Relaxed structures from a DFT study of these cases:
- C on Si's site with added H near the interface of HfO2/SiO2 on Si0.75Ge0.25(001) strained to Si
- C on Si's site near the interface of HfO2/SiO2 on Si0.75Ge0.25(001) strained to Si

They can include metastable forms and reference structures, such as a clean host or a free molecule. Learned potentials proposed many of the starting structures, and made any amorphous part.

A periodic cell (CGe22H4Hf33O130Si99, charge -2), relaxed in r2SCAN:
289
Lattice="10.8885 0 0 0 10.8885 0 1.0626 -0.3853 38.1647" pbc="T T T"
O 2.84 2.769 0.089
O 8.308 8.137 0.135
Si 9.473 9.273 0.233
Si 4.046 3.865 0.256
Si 1.995 7.064 0.325
Si 4.066 9.393 0.326
Si 1.594 1.752 0.357
Si 7.202 6.986 0.433
Si 7.492 1.804 0.527
Si 9.13 3.568 0.529
Si 0.239 8.139 1.536
Ge 2.82 0.061 1.582
Si 8.507 0.054 1.669
Si 5.669 2.777 1.651
Si 3.063 5.511 1.669
Ge 5.585 8.181 1.668
Ge 0.065 2.753 1.795
Ge 8.295 5.395 1.768
Si 4.283 1.376 2.986
Ge 1.552 4.211 3.036
Si 9.801 6.792 3.003
Si 1.514 9.524 3.013
Ge 7.015 9.617 3.014
Si 4.33 6.807 3.149
Si 9.762 1.295 3.211
Si 6.913 4.1 3.18
Si 5.602 0.042 4.416
Ge 2.917 2.734 4.408
Si 2.909 8.201 4.408
Ge 8.393 8.156 4.394
Si 0.253 -0.039 4.507
Si 8.347 2.716 4.466
Si 0.193 5.507 4.473
Si 5.644 5.485 4.557
Si 6.964 1.377 5.788
Si 4.255 4.108 5.822
Si 9.734 4.099 5.836
Si 1.561 6.853 5.79
Si 4.277 9.545 5.825
Si 9.733 9.526 5.81
Si 1.568 1.367 5.866
Si 7.03 6.84 5.887
Si 2.958 0.045 7.21
Ge 8.34 0.01 7.163
Ge 5.605 2.722 7.186
Si 11.089 2.734 7.24
Ge 2.9 5.479 7.191
Si 8.4 5.478 7.212
Ge 11.061 8.15 7.192
Si 5.646 8.194 7.246
Si 4.288 1.371 8.632
Si 9.676 1.375 8.587
Si 1.585 4.1 8.617
Ge 6.989 4.128 8.59
Si 4.312 6.769 8.607
Si 9.724 6.805 8.626
Ge 1.556 9.562 8.574
Si 6.996 9.585 8.627
Si 11.008 0.004 9.918
Si 5.694 0.097 10.022
Ge 8.274 2.676 10.042
Si 3.01 2.804 9.99
Si 5.6 5.406 10.033
Si 11.1 5.449 9.961
Ge 2.955 8.156 9.972
Si 8.355 8.195 9.955
Si 1.54 1.398 11.116
Si 9.685 4.115 11.271
Si 1.585 6.767 11.346
Si 6.97 6.828 11.277
Si 4.362 9.565 11.285
Si 9.654 9.581 11.365
Si 6.814 1.506 11.63
Si 4.479 3.943 11.584
Ge 2.986 0.159 12.481
Ge 11.046 2.662 12.522
Si 11.088 8.18 12.627
C 5.649 2.716 12.728
Ge 8.258 5.413 12.659
Si 3.023 5.486 12.721
Ge 5.674 8.192 12.739
Si 8.287 0.02 12.818
Si 4.459 1.54 13.837
Si 1.656 9.6 13.82
Si 6.768 3.891 13.927
Ge 1.524 4.081 13.887
Si 9.703 6.836 13.995
Si 9.789 1.315 14.059
Si 4.229 6.934 14.192
Ge 7.028 9.504 14.357
Si 2.745 2.541 15.123
Si 0.615 0.199 15.24
Si 8.571 2.918 15.198
Si 10.797 5.181 15.163
Si 5.8 5.638 15.339
Si 3.29 8.855 15.303
Si 5.071 10.57 15.258
O 1.779 1.301 15.595
Si 8.213 7.738 15.565
O 9.601 4.133 15.664
O 7.114 6.538 15.738
H 0.627 5.754 16.319
O 3.118 3.265 16.538
O 8.066 2.195 16.586
H 5.281 0.146 16.664
O 11.234 10.338 16.69
O 5.155 5.317 16.816
O 2.513 8.73 16.791
O 8.834 7.966 17.089
Si 1.283 9.394 17.637
Si 7.857 2.674 18.11
Si 2.609 3.34 18.066
O 6.467 3.5 18.135
O 1.078 3.93 18.179
O 10.055 5.876 18.188
Si 5.313 4.621 18.251
Si 9.783 7.468 18.311
O 11.199 8.253 18.264
O 9.245 3.415 18.57
O 2.683 1.866 18.707
O 3.818 4.197 18.764
Si 10.516 4.432 18.773
O 1.93 10.234 18.869
O 7.514 1.431 19.068
O 5.919 5.575 19.425
Si 2.069 0.744 19.678
O 9.035 7.737 19.762
O 0.575 1.285 20.057
O 6.684 10.039 20.117
Si 7.556 0.512 20.38
O 10.734 4.629 20.356
O 9.149 0.216 20.597
Si 6.384 5.167 20.927
O 2.938 0.575 21.027
Si 10.398 1.012 21.213
O 7.832 4.509 21.195
Si 9.208 7.966 21.36
Hf 6.005 8.771 21.445
O 5.287 4.137 21.578
O 6.386 6.63 21.651
O 7.092 1.191 21.766
O 3.258 5.734 21.83
O 10.373 8.924 21.751
Hf 9.716 4.436 21.967
O 4.149 8.208 22.019
O 10.021 2.387 22.062
O 9.325 6.548 22.205
O 7.865 8.538 22.187
O 2.852 3.128 22.322
O 1.554 7.672 22.31
Si 3.899 4.342 22.35
O 11.051 0.258 22.494
Si 3.021 7.167 22.525
O 5.434 10.234 22.711
Hf 3.153 1.025 22.949
O 11.286 4.79 23.292
Hf 0.701 9.216 23.28
O 2.593 9.937 23.428
Hf 7.582 6.614 23.471
Hf 6.603 0.829 23.664
O 4.934 1.938 23.697
O 1.581 1.8 23.89
O 3.854 4.568 24.013
O 6.465 4.992 23.976
Hf 10.434 1.524 24.113
O 8.854 4.848 24.096
O 8.41 1.971 24.153
O 3.353 7.189 24.199
O 5.886 7.597 24.182
Hf 1.847 3.808 24.327
Hf 4.444 9.188 24.275
O 11.459 7.814 24.815
Hf 10.428 6.013 24.879
O 8.728 7.436 24.926
O 10.644 10.587 24.894
O 6.212 10.135 25.043
Hf 5.04 5.916 25.142
O 3.713 0.328 25.19
Hf 7.49 3.587 25.165
O 10.99 3.062 25.414
O 1.379 5.471 25.611
O 6.574 1.665 25.684
Hf 4.519 2.193 25.824
O 2.694 3.013 26.074
O 5.584 4.012 26.105
Hf 2.151 7.308 26.169
O 3.713 8.755 26.179
O 6.694 6.277 26.477
O 3.754 6.016 26.668
O 8.593 9.77 26.67
O 9.793 5.993 26.758
Hf 6.78 -0.245 26.907
Hf 8.295 7.593 26.925
Hf 10.512 10.408 26.946
O 1.453 0.769 27.02
O 1.277 9.113 27.024
Hf 3.032 10.472 27.044
O 7.994 3.754 27.056
O 9.924 1.445 27.193
Hf 0.937 2.707 27.311
O 4.714 0.899 27.496
O 6.516 8.798 27.72
Hf 6.505 4.916 28.041
O 1.93 6.892 28.227
O 9.974 7.95 28.164
O 7.269 1.132 28.343
O 10.383 3.911 28.359
Hf 8.869 2.49 28.526
O 2.227 3.792 28.487
O 4.884 3.717 28.656
Hf 3.385 5.464 28.656
O 8.024 6.169 28.699
Hf 9.956 5.856 28.892
O 5.222 6.404 29.004
O 2.763 9.713 29.023
O 10.615 10.33 29.037
Hf 0.833 8.509 29.132
Hf 5.585 1.884 29.325
O 0.917 1.867 29.518
Hf 5.768 8.332 29.542
O 7.291 3.468 29.551
O 5.405 10.484 29.806
O 3.721 1.505 30.04
O 11.052 6.941 30.272
O 9.267 1.874 30.427
Hf 2.354 2.97 30.359
O 2.889 5.122 30.545
O 7.379 8.206 30.535
Hf 10.893 0.488 30.742
Hf 3.602 10.361 30.669
O 9.532 4.654 30.904
O 0.915 9.358 31.049
O 4.405 8.474 31.052
O 5.845 2.505 31.39
Hf 7.916 3.238 31.541
O 1.946 0.853 31.76
O 1.052 3.681 31.82
Si 10.57 4.494 32.122
Si 7.706 8.405 32.103
O 3.502 3.382 32.228
O 7.072 4.926 32.235
Hf 11.159 7.868 32.305
O 9.877 0.097 32.441
O 2.386 7.212 32.423
O 9.167 7.844 32.369
O 7.459 9.952 32.48
Hf 2.506 5.181 32.621
Si 4.834 2.602 32.671
O 7.802 1.707 32.787
O 11.229 5.81 32.779
O 6.499 7.589 32.922
O 3.21 9.837 32.862
O 4.26 1.118 33.04
Si 8.404 0.25 33.088
Si 2.748 0.476 33.149
O 4.723 5.943 33.099
Hf 4.049 7.95 33.12
O 9.758 3.582 33.229
Si 6.373 5.935 33.252
O 5.434 3.317 34.012
O 11.184 8.718 34.099
O 1.924 0.782 34.467
O 2.441 5.191 34.584
O 8.26 0.067 34.712
O 7.181 5.833 34.667
Si 9.975 3.43 34.892
O 3.413 7.602 34.978
O 11.504 2.88 35.225
O 8.782 2.501 35.424
O 9.631 4.91 35.43
O 9.251 7.463 35.405
O 3.482 2.539 35.486
Si 5.109 2.795 35.545
Si 10.75 8.133 35.536
Si 1.953 1.955 35.602
Si 8.48 6.055 35.635
Si 2.438 6.44 35.612
Si 7.8 1.235 35.733
O 6.188 1.56 35.665
O 11.815 6.965 35.875
O 5.443 3.78 36.802
O 10.813 9.197 36.791
O 1.861 1.26 37.059
O 2.841 5.872 37.082
O 7.865 5.98 37.132
O 8.113 0.772 37.236
H 5.78 9.582 37.281
H 10.677 3.608 37.365
O 4.014 7.914 37.996

A periodic cell (CGe22H4Hf33O130Si99, charge -1, net moment 1 μB), relaxed in r2SCAN:
289
Lattice="10.8885 0 0 0 10.8885 0 1.0626 -0.3853 38.1647" pbc="T T T"
O 2.836 2.769 0.084
O 8.304 8.14 0.131
Si 9.47 9.275 0.227
Si 4.043 3.864 0.252
Si 1.99 7.064 0.321
Si 4.059 9.395 0.315
Si 1.588 1.753 0.351
Si 7.198 6.988 0.425
Si 7.49 1.806 0.52
Si 9.128 3.575 0.517
Si 0.234 8.141 1.532
Ge 2.815 0.062 1.575
Si 5.665 2.777 1.649
Si 8.503 0.054 1.665
Si 3.06 5.51 1.666
Ge 5.58 8.184 1.658
Ge 0.06 2.759 1.787
Ge 8.292 5.398 1.761
Si 4.277 1.377 2.982
Ge 1.547 4.213 3.03
Si 9.795 6.795 2.999
Si 1.51 9.528 3.007
Ge 7.009 9.618 3.006
Si 4.327 6.81 3.141
Si 9.757 1.3 3.204
Si 6.91 4.103 3.174
Si 5.598 0.041 4.414
Ge 2.912 2.738 4.404
Si 2.906 8.205 4.405
Ge 8.386 8.162 4.389
Si 0.246 -0.036 4.505
Si 8.343 2.722 4.467
Si 0.189 5.51 4.469
Si 5.641 5.486 4.555
Si 6.959 1.379 5.785
Si 4.249 4.111 5.819
Si 9.732 4.103 5.835
Si 1.556 6.857 5.786
Si 4.274 9.546 5.823
Si 9.726 9.53 5.807
Si 1.563 1.371 5.862
Si 7.026 6.845 5.882
Si 2.954 0.048 7.21
Ge 8.335 0.014 7.164
Ge 5.599 2.726 7.185
Si 11.084 2.739 7.242
Ge 2.895 5.484 7.191
Si 8.395 5.48 7.213
Si 5.643 8.2 7.248
Ge 11.056 8.155 7.191
Si 4.283 1.376 8.632
Si 9.671 1.38 8.588
Si 1.58 4.107 8.616
Ge 6.983 4.13 8.589
Si 4.304 6.777 8.61
Si 9.719 6.811 8.626
Ge 1.55 9.567 8.572
Si 6.992 9.59 8.628
Si 11.003 0.008 9.921
Si 5.689 0.101 10.025
Ge 8.268 2.683 10.043
Si 3.005 2.81 9.992
Si 5.595 5.409 10.034
Si 11.095 5.455 9.963
Ge 2.946 8.164 9.975
Si 8.351 8.202 9.958
Si 1.534 1.404 11.116
Si 9.68 4.121 11.271
Si 1.579 6.773 11.348
Si 6.964 6.835 11.277
Si 4.356 9.57 11.286
Si 9.649 9.586 11.368
Si 6.808 1.513 11.63
Si 4.473 3.948 11.585
Ge 2.981 0.166 12.482
Ge 11.039 2.668 12.525
Si 11.082 8.186 12.63
C 5.643 2.723 12.728
Ge 8.253 5.421 12.659
Si 3.017 5.49 12.723
Ge 5.669 8.197 12.741
Si 8.28 0.026 12.82
Si 4.451 1.548 13.838
Si 1.65 9.607 13.82
Si 6.763 3.899 13.922
Ge 1.515 4.089 13.889
Si 9.695 6.845 13.998
Si 9.781 1.322 14.062
Si 4.223 6.937 14.194
Ge 7.02 9.512 14.357
Si 2.736 2.548 15.124
Si 0.609 0.206 15.24
Si 8.564 2.929 15.199
Si 10.79 5.19 15.166
Si 5.796 5.642 15.338
Si 3.284 8.86 15.303
Si 5.064 10.577 15.261
O 1.772 1.308 15.599
Si 8.204 7.748 15.568
O 9.594 4.142 15.667
O 7.107 6.547 15.74
H 0.62 5.765 16.322
O 3.114 3.276 16.537
O 8.046 2.213 16.585
H 5.272 0.153 16.667
O 11.225 10.339 16.686
O 5.159 5.307 16.815
O 2.506 8.73 16.789
O 8.822 7.978 17.092
Si 1.274 9.395 17.63
Si 7.851 2.68 18.113
Si 2.6 3.353 18.061
O 6.454 3.493 18.169
O 1.07 3.942 18.172
O 10.038 5.885 18.191
Si 5.306 4.622 18.255
Si 9.773 7.477 18.311
O 11.192 8.256 18.265
O 9.238 3.421 18.572
O 2.67 1.877 18.703
O 3.808 4.207 18.767
Si 10.508 4.441 18.766
O 1.921 10.238 18.861
O 7.531 1.424 19.063
O 5.912 5.587 19.423
Si 2.052 0.75 19.66
O 9.03 7.751 19.767
O 11.445 1.286 20.044
O 6.676 10.05 20.128
Si 7.547 0.525 20.386
O 10.733 4.634 20.351
O 9.132 0.22 20.639
Si 6.379 5.175 20.922
O 2.921 0.579 21.013
Si 10.397 1.018 21.216
O 7.829 4.522 21.198
Si 9.203 7.977 21.363
Hf 6.003 8.776 21.445
O 5.284 4.144 21.575
O 6.379 6.639 21.651
O 7.06 1.215 21.762
O 3.253 5.747 21.817
O 10.362 8.938 21.767
Hf 9.715 4.445 21.958
O 4.151 8.219 22.043
O 10.025 2.395 22.07
O 9.324 6.557 22.208
O 7.856 8.545 22.193
O 2.846 3.136 22.315
Si 3.892 4.353 22.336
O 1.552 7.684 22.309
O 11.076 0.272 22.49
Si 3.016 7.172 22.526
O 5.415 10.251 22.715
Hf 3.135 1.026 22.921
O 11.287 4.799 23.29
Hf 0.7 9.224 23.283
O 2.596 9.946 23.437
Hf 7.581 6.613 23.467
Hf 6.58 0.842 23.657
O 4.897 1.936 23.715
O 1.593 1.809 23.892
O 3.846 4.583 23.998
O 6.468 4.99 23.973
Hf 10.437 1.532 24.109
O 8.857 4.849 24.096
O 8.407 1.964 24.154
O 3.348 7.191 24.201
O 5.884 7.596 24.19
Hf 1.846 3.821 24.32
Hf 4.447 9.182 24.269
O 11.46 7.818 24.817
Hf 10.427 6.019 24.877
O 8.725 7.434 24.928
O 10.64 10.593 24.888
O 6.221 10.141 25.034
Hf 5.04 5.91 25.137
O 3.715 0.325 25.215
Hf 7.501 3.591 25.164
O 10.996 3.064 25.412
O 1.378 5.471 25.613
O 6.573 1.664 25.681
Hf 4.534 2.184 25.855
O 2.713 3.006 26.053
O 5.586 4 26.089
Hf 2.156 7.306 26.164
O 3.716 8.76 26.177
O 6.696 6.266 26.479
O 3.758 6.011 26.662
O 8.605 9.758 26.667
O 9.788 5.987 26.755
Hf 6.82 -0.249 26.896
Hf 8.3 7.575 26.926
Hf 10.524 10.409 26.943
O 1.458 0.766 27.009
O 1.284 9.111 27.024
O 7.994 3.747 27.057
Hf 3.025 10.463 27.055
O 9.925 1.442 27.189
Hf 0.941 2.706 27.309
O 4.693 0.891 27.504
O 6.493 8.818 27.71
Hf 6.509 4.908 28.045
O 1.941 6.892 28.224
O 9.976 7.937 28.167
O 7.263 1.128 28.335
O 10.388 3.906 28.353
Hf 8.876 2.486 28.531
O 2.239 3.783 28.475
O 4.901 3.677 28.625
Hf 3.382 5.462 28.651
O 8.025 6.164 28.699
Hf 9.957 5.848 28.901
O 5.224 6.39 29.001
O 2.774 9.71 29.024
O 10.62 10.324 29.029
Hf 0.834 8.503 29.134
Hf 5.594 1.874 29.355
O 0.92 1.861 29.507
Hf 5.764 8.329 29.542
O 7.299 3.461 29.557
O 5.409 10.487 29.819
O 3.724 1.504 30.047
O 11.064 6.931 30.267
O 9.273 1.868 30.425
Hf 2.353 2.965 30.358
O 2.897 5.109 30.537
O 7.378 8.204 30.524
Hf 10.896 0.482 30.742
Hf 3.604 10.359 30.678
O 9.537 4.655 30.893
O 4.405 8.469 31.047
O 0.916 9.353 31.044
O 5.847 2.5 31.395
Hf 7.925 3.236 31.551
O 1.944 0.849 31.758
O 1.052 3.68 31.814
Si 10.572 4.495 32.116
Si 7.708 8.398 32.094
O 3.501 3.377 32.225
O 7.07 4.921 32.23
Hf 11.161 7.865 32.308
O 9.879 0.088 32.435
O 2.39 7.207 32.418
O 9.169 7.834 32.353
O 7.463 9.944 32.473
Hf 2.51 5.177 32.622
Si 4.831 2.597 32.675
O 7.804 1.698 32.781
O 11.231 5.808 32.777
O 6.498 7.583 32.91
O 3.206 9.832 32.858
O 4.257 1.111 33.035
Si 8.406 0.24 33.085
Si 2.743 0.471 33.149
O 4.721 5.938 33.094
Hf 4.049 7.945 33.123
O 9.75 3.581 33.215
Si 6.371 5.93 33.248
O 5.433 3.314 34.01
O 11.182 8.717 34.096
O 1.919 0.778 34.465
O 2.439 5.188 34.581
O 8.259 0.061 34.708
O 7.178 5.832 34.661
Si 9.971 3.428 34.883
O 3.411 7.597 34.974
O 11.5 2.879 35.212
O 8.776 2.499 35.411
O 9.628 4.909 35.417
O 9.249 7.463 35.397
O 3.479 2.536 35.48
Si 5.107 2.791 35.544
Si 10.747 8.132 35.533
Si 1.948 1.955 35.596
Si 8.479 6.054 35.628
Si 2.434 6.436 35.611
Si 7.797 1.232 35.726
O 6.184 1.554 35.66
O 11.811 6.963 35.87
O 5.441 3.777 36.799
O 10.811 9.198 36.785
O 1.852 1.265 37.055
O 2.836 5.868 37.079
O 7.865 5.978 37.125
O 8.114 0.775 37.229
H 5.771 9.585 37.27
H 10.674 3.614 37.352
O 4.008 7.914 37.989

A periodic cell (CGe22H4Hf33O130Si99), relaxed in r2SCAN:
289
Lattice="10.8885 0 0 0 10.8885 0 1.0626 -0.3853 38.1647" pbc="T T T"
O 2.836 2.768 0.101
O 8.304 8.141 0.147
Si 4.044 3.863 0.246
Si 9.471 9.275 0.221
Si 1.585 1.753 0.345
Si 1.99 7.062 0.312
Si 4.058 9.397 0.307
Si 7.198 6.986 0.418
Si 7.49 1.807 0.511
Si 9.128 3.578 0.51
Si 0.235 8.14 1.526
Ge 2.814 0.063 1.568
Si 5.667 2.776 1.647
Ge 5.579 8.184 1.649
Si 8.505 0.055 1.657
Si 3.062 5.51 1.659
Ge 0.056 2.759 1.782
Ge 8.29 5.396 1.758
Si 4.275 1.375 2.976
Ge 1.546 4.214 3.018
Si 9.795 6.794 2.991
Si 1.51 9.527 2.999
Ge 7.007 9.618 2.993
Si 4.327 6.811 3.133
Si 9.756 1.301 3.197
Si 6.91 4.102 3.17
Si 5.598 0.036 4.407
Ge 2.91 2.74 4.393
Si 2.905 8.203 4.397
Ge 8.386 8.165 4.377
Si 0.245 -0.037 4.497
Si 8.343 2.72 4.462
Si 0.191 5.507 4.46
Si 5.641 5.487 4.549
Si 1.563 1.372 5.849
Si 6.959 1.375 5.776
Si 4.247 4.11 5.809
Si 9.736 4.1 5.825
Si 1.556 6.855 5.777
Si 4.275 9.539 5.815
Si 9.724 9.529 5.797
Si 7.028 6.849 5.871
Si 2.953 0.045 7.197
Ge 8.334 0.011 7.158
Ge 5.598 2.724 7.171
Si 11.084 2.736 7.236
Ge 2.894 5.484 7.185
Si 8.4 5.479 7.203
Si 5.644 8.198 7.247
Ge 11.055 8.153 7.182
Si 4.281 1.376 8.616
Si 9.673 1.377 8.582
Si 1.574 4.109 8.609
Ge 6.983 4.127 8.569
Si 4.298 6.78 8.608
Si 9.719 6.812 8.619
Ge 1.548 9.566 8.56
Si 6.995 9.587 8.626
Si 11.005 0.005 9.918
Si 5.679 0.102 10.019
Ge 8.272 2.697 10.03
Si 2.998 2.798 9.982
Si 5.609 5.406 10.028
Si 11.093 5.453 9.963
Ge 2.946 8.173 9.971
Si 8.347 8.198 9.957
Si 1.531 1.4 11.118
Si 9.679 4.121 11.276
Si 1.587 6.772 11.339
Si 6.964 6.835 11.283
Si 4.354 9.572 11.288
Si 9.649 9.581 11.362
Si 6.806 1.53 11.604
Si 4.47 3.935 11.562
Ge 2.977 0.166 12.488
Ge 11.038 2.667 12.529
C 5.636 2.73 12.726
Ge 8.252 5.421 12.671
Ge 5.667 8.2 12.746
Si 11.086 8.183 12.653
Si 8.275 0.028 12.841
Si 3.014 5.482 12.751
Si 4.436 1.559 13.845
Si 1.651 9.612 13.834
Si 6.758 3.901 13.938
Ge 1.498 4.088 13.906
Si 9.688 6.848 14.015
Si 9.783 1.329 14.073
Si 4.223 6.949 14.205
Ge 7.008 9.514 14.371
Si 2.724 2.558 15.148
Si 8.566 2.925 15.227
Si 10.783 5.197 15.193
Si 0.606 0.206 15.261
Si 3.277 8.866 15.328
Si 5.059 10.586 15.28
Si 5.784 5.655 15.366
O 1.779 1.299 15.604
Si 8.2 7.753 15.591
O 9.584 4.149 15.677
O 7.111 6.542 15.74
H 0.627 5.768 16.339
O 3.104 3.286 16.549
O 8.063 2.192 16.601
H 5.27 0.171 16.68
O 11.219 10.337 16.697
O 5.13 5.346 16.832
O 2.498 8.737 16.803
O 8.82 7.982 17.102
Si 1.267 9.398 17.656
Si 7.842 2.688 18.125
Si 2.593 3.357 18.083
O 6.454 3.519 18.103
O 1.063 3.947 18.177
O 10.033 5.885 18.186
Si 5.301 4.635 18.265
Si 9.767 7.476 18.331
O 11.186 8.254 18.271
O 9.232 3.426 18.575
O 2.666 1.877 18.706
O 3.807 4.209 18.775
Si 10.502 4.446 18.783
O 1.916 10.246 18.872
O 7.484 1.455 19.084
O 5.921 5.583 19.428
Si 2.051 0.758 19.681
O 9.018 7.75 19.773
O 11.446 1.298 20.055
O 6.667 10.059 20.133
Si 7.535 0.534 20.398
O 10.729 4.647 20.36
O 9.128 0.241 20.611
Si 6.382 5.184 20.936
O 2.925 0.582 21.023
Si 10.386 1.029 21.22
O 7.83 4.526 21.198
Si 9.2 7.986 21.371
Hf 5.999 8.79 21.463
O 5.284 4.153 21.579
O 6.384 6.652 21.652
O 10.368 8.945 21.747
O 7.065 1.213 21.781
O 3.252 5.752 21.816
Hf 9.711 4.452 21.975
O 4.147 8.225 22.036
O 10.016 2.405 22.071
O 9.32 6.567 22.213
O 7.858 8.561 22.202
O 2.851 3.139 22.319
Si 3.891 4.36 22.342
O 1.549 7.688 22.309
O 11.051 0.275 22.494
Si 3.014 7.178 22.526
O 5.397 10.268 22.726
Hf 3.142 1.031 22.937
O 11.288 4.806 23.293
Hf 0.694 9.228 23.283
O 2.587 9.951 23.44
Hf 7.581 6.627 23.477
Hf 6.576 0.847 23.677
O 4.898 1.949 23.731
O 1.588 1.811 23.889
O 3.842 4.594 24.001
O 6.468 5.002 23.972
Hf 10.433 1.534 24.118
O 8.857 4.855 24.097
O 8.404 1.971 24.161
O 3.347 7.201 24.201
O 5.881 7.608 24.188
Hf 1.845 3.825 24.324
Hf 4.439 9.189 24.278
O 11.459 7.82 24.817
Hf 10.427 6.022 24.885
O 8.727 7.44 24.935
O 10.637 10.595 24.892
O 6.219 10.145 25.041
Hf 5.039 5.918 25.138
O 3.713 0.33 25.214
Hf 7.499 3.599 25.168
O 10.996 3.07 25.413
O 1.378 5.474 25.617
O 6.574 1.667 25.694
Hf 4.537 2.19 25.873
O 2.713 3.007 26.052
O 5.585 4.006 26.085
Hf 2.154 7.31 26.166
O 3.713 8.766 26.182
O 6.696 6.267 26.479
O 3.757 6.016 26.663
O 8.603 9.76 26.674
O 9.787 5.988 26.761
Hf 6.82 -0.251 26.906
Hf 8.298 7.577 26.934
Hf 10.521 10.413 26.947
O 1.455 0.769 27.008
O 1.28 9.113 27.026
O 7.992 3.749 27.061
Hf 3.019 10.466 27.06
O 9.922 1.446 27.188
Hf 0.938 2.709 27.312
O 4.687 0.886 27.508
O 6.491 8.815 27.714
Hf 6.507 4.909 28.047
O 1.939 6.894 28.226
O 9.972 7.936 28.174
O 7.262 1.127 28.342
O 10.387 3.907 28.358
Hf 8.874 2.487 28.534
O 2.239 3.782 28.476
O 4.903 3.664 28.613
Hf 3.377 5.464 28.65
O 8.022 6.165 28.703
Hf 9.954 5.849 28.907
O 5.221 6.385 29.004
O 2.77 9.712 29.024
O 10.617 10.326 29.031
Hf 0.831 8.504 29.136
Hf 5.594 1.873 29.361
O 0.919 1.861 29.508
Hf 5.763 8.325 29.546
O 7.296 3.462 29.56
O 5.405 10.481 29.82
O 3.725 1.502 30.054
O 11.063 6.932 30.273
O 9.271 1.87 30.429
Hf 2.352 2.963 30.359
O 2.898 5.107 30.537
O 7.377 8.202 30.528
Hf 10.895 0.482 30.743
Hf 3.601 10.356 30.679
O 9.534 4.657 30.897
O 4.401 8.466 31.049
O 0.916 9.354 31.046
O 5.847 2.498 31.399
Hf 7.924 3.236 31.553
O 1.943 0.851 31.761
O 1.051 3.682 31.814
Si 10.571 4.497 32.117
Si 7.706 8.399 32.098
O 3.5 3.377 32.229
O 7.069 4.92 32.234
Hf 11.159 7.864 32.304
O 9.878 0.087 32.438
O 2.388 7.208 32.421
O 9.167 7.836 32.362
O 7.459 9.946 32.476
Hf 2.509 5.178 32.619
Si 4.829 2.597 32.676
O 7.804 1.7 32.79
O 11.229 5.808 32.781
O 6.495 7.583 32.913
O 3.207 9.832 32.861
O 4.256 1.114 33.047
Si 8.405 0.24 33.085
O 4.718 5.937 33.098
Hf 4.048 7.946 33.122
Si 2.743 0.471 33.151
O 9.751 3.581 33.218
Si 6.368 5.931 33.248
O 5.431 3.316 34.013
O 11.187 8.714 34.098
O 1.918 0.778 34.469
O 2.433 5.184 34.582
O 8.26 0.06 34.71
O 7.176 5.833 34.664
Si 9.97 3.429 34.881
O 3.41 7.596 34.979
O 11.497 2.88 35.221
O 8.778 2.501 35.421
O 9.629 4.908 35.422
O 9.249 7.463 35.407
O 3.478 2.537 35.494
Si 5.106 2.79 35.541
Si 10.749 8.13 35.531
Si 1.946 1.956 35.594
Si 8.479 6.053 35.623
Si 2.432 6.434 35.606
Si 7.797 1.233 35.721
O 6.184 1.556 35.667
O 11.813 6.965 35.886
O 5.441 3.775 36.802
O 10.809 9.199 36.786
O 1.849 1.266 37.057
O 2.838 5.862 37.079
O 7.866 5.976 37.126
O 8.11 0.774 37.23
H 5.773 9.589 37.266
H 10.683 3.628 37.353
O 4.005 7.916 37.993
